Relaxed structures from a DFT study of C substituting for Si at the coincidence interface of tetragonal WSi2(110) with Si-terminated 3C-SiC(111)

They can include metastable forms and reference structures, such as a clean host or a free molecule. Learned potentials proposed many of the starting structures, and made any amorphous part.

A slab (C37Si83W24, net moment 8.7 μB), relaxed in r2SCAN with the first 30 atoms held:
144
Lattice="9.0288 0 0 4.4595 7.8506 0 0 0 34.72" pbc="T T F"
Si 7.448 2.585 14.011
Si 13.433 7.814 14.011
Si 4.469 2.589 14.061
Si 10.497 2.604 14.068
Si 5.922 5.197 14.061
Si 11.966 5.221 14.061
Si 8.931 5.202 14.188
Si 7.412 7.81 14.188
Si 10.431 7.822 14.177
C 8.975 1.719 14.557
C 4.418 4.321 14.622
C 2.96 1.752 14.811
C 5.986 1.759 14.758
C 7.391 4.272 14.752
C 10.493 4.323 14.811
C 5.844 6.931 14.752
C 8.92 6.942 14.765
C 11.994 6.95 14.758
Si 8.912 1.682 16.43
Si 4.374 4.296 16.503
Si 4.36 1.635 16.777
W 6.633 2.964 16.818
Si 11.082 5.598 16.777
W 4.332 6.918 16.818
Si 2.108 0.339 16.876
Si 6.671 0.378 16.922
W 2.113 2.98 16.853
Si 8.843 4.28 16.876
Si 6.616 5.601 16.881
W 8.863 6.908 16.993
Si 4.46 2.591 6.5
Si 7.47 2.596 6.519
Si 10.482 2.596 6.518
Si 5.953 5.215 6.507
Si 8.958 5.214 6.513
Si 11.963 5.213 6.5
Si 7.436 7.828 6.513
Si 10.441 7.827 6.509
Si 13.454 7.827 6.519
C 2.962 1.72 7.138
C 5.965 1.719 7.133
C 8.979 1.721 7.139
C 4.446 4.337 7.112
C 7.456 4.34 7.141
C 10.465 4.34 7.138
C 5.935 6.954 7.141
C 8.941 6.954 7.145
C 11.948 6.952 7.133
Si 2.961 1.718 9.036
Si 5.96 1.715 9.031
Si 8.976 1.719 9.037
Si 4.443 4.336 9.01
Si 7.455 4.34 9.04
Si 10.463 4.341 9.036
Si 11.943 6.949 9.031
Si 5.934 6.952 9.04
Si 8.938 6.952 9.043
C 5.945 3.463 9.648
C 4.426 6.072 9.648
C 1.459 0.846 9.667
C 4.463 0.838 9.685
C 7.467 0.841 9.655
C 2.947 3.465 9.654
C 8.964 3.465 9.667
C 7.442 6.081 9.689
C 10.44 6.081 9.685
Si 7.463 0.839 11.543
Si 2.947 3.465 11.542
Si 5.946 3.46 11.534
Si 4.424 6.075 11.534
Si 1.458 0.847 11.559
Si 4.459 0.829 11.589
Si 8.964 3.464 11.559
Si 7.442 6.081 11.593
Si 10.431 6.082 11.589
C 7.451 2.586 12.139
C 13.436 7.815 12.139
C 4.448 2.577 12.179
C 10.484 2.597 12.177
C 5.933 5.203 12.176
C 11.945 5.209 12.179
C 10.436 7.824 12.243
C 8.94 5.188 12.251
C 7.405 7.826 12.251
Si 10.028 2.33 19.029
Si 3.224 3.625 19.022
W 3.255 1.013 19.134
W 7.77 1.015 19.142
Si 5.503 2.343 19.058
Si 7.742 3.604 19.079
W 5.481 4.939 19.117
W 9.998 4.943 19.133
Si 7.728 6.247 19.145
Si 12.265 6.241 19.059
Si 5.438 7.564 19.08
Si 9.986 7.561 19.142
Si 2.136 0.366 21.363
Si 6.661 0.368 21.361
Si 4.372 1.666 21.364
Si 8.892 1.667 21.367
W 2.115 2.979 21.367
W 6.625 2.977 21.373
Si 4.365 4.288 21.354
Si 8.885 4.289 21.36
Si 6.594 5.587 21.361
Si 11.122 5.59 21.362
W 4.342 6.901 21.38
W 8.858 6.903 21.398
W 3.264 1 23.633
W 7.781 1.018 23.64
Si 5.506 2.324 23.626
Si 10.031 2.325 23.619
Si 3.235 3.626 23.643
Si 7.75 3.63 23.623
W 5.484 4.948 23.631
W 9.995 4.945 23.629
Si 7.737 6.251 23.65
Si 12.251 6.253 23.651
Si 5.467 7.559 23.651
Si 9.989 7.554 23.661
W 2.152 2.983 25.817
W 6.612 2.984 25.849
Si 4.384 1.665 25.929
Si 8.924 1.694 25.926
Si 4.345 4.286 25.915
Si 8.886 4.259 25.901
Si 6.597 5.605 25.924
W 4.334 6.919 25.902
W 8.877 6.888 25.908
Si 2.127 0.394 25.983
Si 6.668 0.381 25.95
Si 11.119 5.566 25.959
W 5.378 4.979 28.041
W 3.356 0.917 28.085
W 7.916 1.236 28.108
W 9.887 4.724 28.1
Si 5.506 2.342 28.208
Si 3.172 3.522 28.205
Si 7.509 3.778 28.154
Si 7.725 6.248 28.222
Si 12.232 6.311 28.208
Si 9.985 7.47 28.217
Si 5.484 7.54 28.275
C 9.071 2.855 28.601
